Relaxed structures from a DFT study of interstitial O in amorphous In-Ga oxide (In:Ga = 3:1)

They can include metastable forms and reference structures, such as a clean host or a free molecule. Learned potentials proposed many of the starting structures, and made any amorphous part.

A periodic cell (Ga18In54O109, charge -2), relaxed in HSE06:
181
Lattice="13.2832 0 0 0 13.2832 0 0 0 13.2832" pbc="T T T"
O 13.128 0.415 0
O 6.872 4.692 0.002
In 0.769 2.627 0.074
In 10.969 2.12 0.165
O 5.058 2.287 0.231
O 7.877 12.422 0.172
O 3.975 4.781 0.282
O 12.952 5.277 0.334
O 12.875 11.141 0.29
O 10.245 11.482 0.305
O 5.633 7.531 0.409
In 12.216 7.363 0.812
O 5.103 12.704 0.903
Ga 9.353 12.855 1.222
Ga 11.389 10.245 1.336
In 3.628 1.217 1.439
O 2.108 13.006 1.385
O 12.524 2.809 1.52
In 9.671 5.316 1.532
O 3.004 8.806 1.506
In 6.531 3.376 1.578
Ga 8.383 8.808 1.568
O 7.441 1.52 1.683
O 10.501 0.886 1.751
O 6.841 9.757 1.828
O 2.076 2.906 1.942
In 2.888 11.058 1.883
In 0.093 12.655 2.049
O 8.585 7.07 2.092
In 5.085 8.539 2.151
In 3.221 4.668 2.336
O 12.311 8.889 2.35
In 6.395 11.712 2.278
O 11.362 6.339 2.437
In 12.791 4.74 2.548
O 9.772 9.62 2.48
O 1.383 5.734 2.557
O 7.943 4.549 2.701
O 4.935 3.566 2.834
O 11.707 11.559 2.763
O 4.601 10.624 2.905
O 1.198 11.078 2.926
O 8.571 12.332 2.88
O 10.572 3.928 3.031
O 3.973 6.566 2.972
In 2.105 7.647 3.025
In 11.563 2.024 3.34
O 3.318 1.035 3.462
O 13.208 0.717 3.702
In 7.838 0.893 3.739
In 10.746 7.998 3.7
In 7.535 6.328 3.787
O 6.049 13.083 3.798
O 6.185 7.933 3.897
In 1.624 2.28 4.014
In 13.178 10.059 4.042
In 10.06 11.301 4.029
O 13.066 3.469 4.282
O 9.771 1.732 4.447
In 8.973 3.674 4.405
O 0.698 8.146 4.376
O 3.597 8.657 4.453
Ga 4.452 0.183 4.569
Ga 4.602 7.048 4.703
O 7.123 2.584 4.773
O 8.83 7.794 4.827
Ga 4.47 10.256 4.827
In 5.175 3.5 4.9
O 3.041 3.856 4.916
O 11.319 9.697 4.926
O 5.74 5.585 4.968
O 6.31 10.404 5.05
O 11.463 6.822 5.3
Ga 7.397 8.904 5.287
O 3.762 11.937 5.308
O 8.405 5.306 5.485
O 8.783 10.431 5.551
O 0.427 11.295 5.705
O 10.944 12.435 5.734
O 4.674 1.549 5.845
In 13.089 0.033 5.861
O 8.08 0.215 5.883
O 1.573 1.386 5.939
In 0.032 7.224 6.094
O 3.543 6.723 6.313
O 11.931 1.765 6.394
In 12.462 3.772 6.444
In 7.302 11.674 6.398
In 10.013 0.935 6.468
O 0.659 5.28 6.459
In 9.819 6.574 6.567
In 2.638 4.886 6.717
O 6.558 7.939 6.687
O 4.305 9.76 6.768
In 10.517 10.259 6.775
Ga 3.116 1.694 6.885
In 6.808 1.677 6.909
In 6.619 5.777 6.897
O 5.979 3.729 6.999
O 1.328 8.711 7.007
O 10.673 4.643 7.092
Ga 3.112 8.369 7.086
Ga 0.679 10.461 7.3
In 3.957 11.813 7.396
O 5.867 12.799 7.354
O 8.806 2.24 7.611
O 10.235 8.358 7.67
O 3.132 3.238 7.902
O 13.212 12.792 7.992
O 3.265 0.383 8.143
O 12.327 10.086 8.143
O 7.427 10.476 8.136
O 8.327 5.982 8.152
O 12.709 7.011 8.16
In 5.825 9.16 8.342
O 2.097 11.107 8.269
O 9.932 11.571 8.294
In 9.232 4.059 8.539
O 13.118 3.818 8.619
O 5.445 5.774 8.748
Ga 11.694 8.393 8.789
O 6.131 1.692 8.893
O 3.741 8.332 8.881
Ga 0.195 5.613 9.027
In 5.517 3.613 9.125
O 2.113 5.473 9.085
In 11.663 12.18 9.169
In 1.56 13.189 9.174
O 4.801 11.091 9.263
O 10.899 0.897 9.424
Ga 8.557 11.061 9.437
In 5.892 13.024 9.508
In 2.103 3.4 9.819
In 12.183 2.453 9.929
O 7.406 4.279 9.896
Ga 7.213 6.304 9.855
O 6.825 8.177 9.869
O 0.919 1.702 10.014
In 3.872 6.536 9.991
In 2.978 10.222 9.995
O 7.949 12.735 9.977
O 10.305 3.706 10.336
In 9.184 0.974 10.619
O 4.073 3.537 10.647
O 11.49 8.436 10.56
O 12.972 5.706 10.789
O 2.368 12.26 10.79
O 9.239 10.322 10.937
O 1.38 9.426 10.985
O 12.284 11.63 11.023
O 8.599 6.339 11.137
O 5.63 6.373 11.278
O 5.348 13.255 11.472
O 4.249 9.426 11.577
O 7.918 2.019 11.843
In 8.269 4.157 11.789
O 2.9 6.865 11.776
In 9.803 8.012 11.754
In 12.801 9.633 11.8
In 6.19 8.516 11.855
O 12.337 2.904 11.997
O 1.833 3.923 11.989
In 11.443 4.871 11.959
O 6.585 10.552 12.013
O 10.461 0.487 12.238
In 1.166 5.926 12.281
In 4.781 11.481 12.332
Ga 3.683 3.228 12.451
Ga 8.366 10.832 12.486
Ga 11.739 12.418 12.618
In 1.711 12.838 12.603
In 2.546 8.778 12.68
O 2.592 1.604 12.808
In 6.557 0.804 13.003
Ga 5.404 5.819 13.017
O 10.549 6.437 13.02
O 8.393 8.954 13.014
O 0.636 7.902 13.06
O 11.262 9.02 13.127
O 2.869 11.007 13.106
O 9.835 3.881 13.237
